Relaxed surfaces of BAs (F-43m)

Miller indices refer to the conventional cell with roughly a = 4.8 Å. A slab's termination, or an adsorbate's site, needn't be the most stable one. Unless it was free, the lattice is the bulk crystal's, which may come from another functional.

A (110) slab (9 As and 9 B atoms), relaxed in r2SCAN+rVV10:
18
Lattice="3.3762 0 0 0 4.7746 0 0 0 27.3847" pbc="T T F"
As 1.688 1.244 6.768
B 0 0.248 7.309
B 1.688 2.349 8.614
As 0 3.519 8.625
As 1.688 1.156 10.306
B 0 4.741 10.329
B 1.688 2.345 12.003
As 0 3.537 12.007
As 1.688 1.152 13.692
B 0 4.736 13.692
B 1.688 2.345 15.382
As 0 3.537 15.378
As 1.688 1.156 17.079
B 0 4.741 17.055
B 1.688 2.349 18.771
As 0 3.519 18.759
B 0 0.248 20.076
As 1.688 1.244 20.617

A (311) slab (22 As and 22 B atoms), relaxed in r2SCAN+rVV10 with the first 20 atoms held:
44
Lattice="3.3762 0 0 0 11.1975 0 0 0 29.3557" pbc="T T F"
As 0 4.072 11.259
As 1.688 9.671 11.259
B 1.688 3.563 12.339
B 0 9.162 12.339
As 1.688 1.527 12.698
As 0 7.126 12.698
B 0 1.018 13.778
B 1.688 6.617 13.778
As 1.688 4.581 14.138
As 0 10.18 14.138
B 0 4.072 15.218
B 1.688 9.671 15.218
As 0 2.036 15.578
As 1.688 7.635 15.578
B 1.688 1.527 16.657
B 0 7.126 16.657
As 0 5.09 17.017
As 1.688 10.689 17.017
B 1.688 4.581 18.097
B 0 10.18 18.097
As 1.688 0.943 6.968
As 0 6.541 6.967
B 0 0.126 7.935
B 1.688 5.726 7.935
As 1.688 3.483 8.327
As 0 9.082 8.327
B 0 3.06 9.455
B 1.688 8.66 9.455
As 0 1.006 9.831
As 1.688 6.605 9.831
B 1.688 0.505 10.907
B 0 6.104 10.906
As 0 8.187 18.393
As 1.688 2.539 18.529
B 1.688 7.731 19.465
B 0 1.978 19.609
As 0 11.13 19.844
As 1.688 5.655 19.944
B 0 6.146 20.929
B 1.688 10.814 21.03
As 1.688 8.747 21.426
B 0 7.659 21.626
As 0 2.438 21.736
B 1.688 1.18 21.762

A (331) slab (14 As and 14 B atoms), relaxed in r2SCAN+rVV10 with the first 12 atoms held:
28
Lattice="3.3762 0 0 1.6881 7.3582 0 0 0 28.3937" pbc="T T F"
As 3.376 4.647 11.321
B 1.688 3.485 11.595
As 0 0 12.417
B 3.376 6.196 12.691
As 1.688 2.711 13.512
B 3.376 1.549 13.786
As 3.376 5.422 14.608
B 1.688 4.26 14.881
As 3.376 0.775 15.703
B 3.376 6.971 15.977
As 1.688 3.485 16.798
B 3.376 2.324 17.072
As 1.69 1.183 6.801
B 3.378 0.351 7.543
As 3.377 3.903 7.955
B 1.69 2.761 8.241
As 1.689 6.534 9.156
B 3.377 5.371 9.398
As 1.688 1.955 10.199
B 3.377 0.787 10.493
As 3.376 6.218 17.917
B 1.688 5.054 18.146
As 3.376 1.556 19.002
B 1.688 0.409 19.294
B 3.377 3.208 20.106
As 1.689 4.234 20.185
B 1.689 6.042 21.042
As 3.377 7.125 21.335

A (211) slab (30 As and 30 B atoms), relaxed in r2SCAN+rVV10 with the first 20 atoms held:
60
Lattice="6.7523 0 0 0 8.2699 0 0 0 27.5246" pbc="T T F"
As 0 3.446 11.813
As 3.376 3.446 11.813
B 0 5.513 11.813
B 3.376 5.513 11.813
As 1.688 0.689 12.788
As 5.064 0.689 12.788
B 1.688 2.757 12.788
B 5.064 2.757 12.788
B 0 0 13.762
B 3.376 0 13.762
As 0 6.202 13.762
As 3.376 6.202 13.762
As 1.688 3.446 14.737
As 5.064 3.446 14.737
B 1.688 5.513 14.737
B 5.064 5.513 14.737
As 0 0.689 15.712
As 3.376 0.689 15.712
B 0 2.757 15.712
B 3.376 2.757 15.712
As 1.738 0.694 6.837
As 5.014 0.694 6.837
B 2.52 2.419 7.373
B 4.232 2.419 7.373
B 0 0.093 7.809
As 3.376 6.136 7.768
B 3.376 8.187 7.868
As 0 6.31 8.064
As 1.702 3.483 8.891
As 5.05 3.483 8.891
B 1.728 5.556 8.856
B 5.024 5.556 8.856
As 0 0.695 9.844
As 3.376 0.661 9.847
B 0 2.767 9.815
B 3.376 2.75 9.913
B 1.688 0.001 10.827
B 5.064 0.001 10.827
As 1.69 6.212 10.843
As 5.063 6.212 10.843
B 1.69 0.002 16.678
B 5.062 0.002 16.678
As 1.689 6.207 16.694
As 5.064 6.207 16.694
As 0 3.424 17.642
B 0 5.482 17.632
B 3.376 5.484 17.631
As 3.376 3.435 17.707
As 1.698 0.706 18.688
As 5.055 0.706 18.688
B 1.665 2.776 18.668
B 5.088 2.776 18.668
B 3.376 8.158 19.4
B 0 8.252 19.409
As 3.376 6.152 19.662
As 0 6.307 19.675
B 1.624 5.28 20.206
B 5.128 5.28 20.206
As 1.3 3.393 20.678
As 5.453 3.393 20.678

A (210) slab (30 As and 30 B atoms), relaxed in r2SCAN+rVV10 with the first 32 atoms held:
60
Lattice="5.8477 0 0 -1.9492 8.7172 0 0 0 30.4284" pbc="T T F"
As 2.924 2.615 11.211
As -0.975 6.974 11.211
B 0.975 2.179 11.744
B 2.924 6.538 11.744
As 0 3.923 12.278
As 1.949 8.281 12.278
B 3.898 3.487 12.812
B 0 7.846 12.812
As 0.975 0.872 13.346
As 2.924 5.23 13.346
B 4.873 0.436 13.88
B 0.975 4.794 13.88
As 3.898 2.179 14.413
As 0 6.538 14.413
B 1.949 1.743 14.947
B 3.898 6.102 14.947
As 0.975 3.487 15.481
As 2.924 7.846 15.481
B 4.873 3.051 16.015
B 0.975 7.41 16.015
As 1.949 0.436 16.549
As 3.898 4.794 16.549
B 0 0 17.083
B 1.949 4.359 17.083
As 4.873 1.743 17.616
As 0.975 6.102 17.616
B 2.924 1.308 18.15
B -0.975 5.666 18.15
As 1.949 3.051 18.684
As 3.898 7.41 18.684
B 0 2.615 19.218
B 1.949 6.974 19.218
As 4.998 1.36 7.037
As 3.796 7.712 7.848
B 3.193 1.494 7.855
As 1.987 3.099 7.873
B 0.03 2.587 8.533
B 2.174 7.194 8.855
As -0.948 4.365 8.988
As 0.879 8.69 9.1
B 2.965 3.899 9.55
B -1.058 8.293 9.637
As 1.967 5.63 10.119
As -0.002 1.332 10.174
B -0.01 5.209 10.637
B 3.897 0.889 10.705
As 2.971 0.008 19.764
As 4.816 4.341 19.789
B -0.95 8.309 20.21
B 2.87 3.863 20.349
As 0.049 1.318 20.829
As 1.895 5.637 20.867
B -0.088 5.484 21.14
B 3.967 0.899 21.377
As -1.059 7.027 21.973
As 3.043 2.671 22.062
B 1.499 1.404 22.23
B 2.773 6.887 22.17
B -0.017 8.591 22.755
As 1.957 8.418 23.144
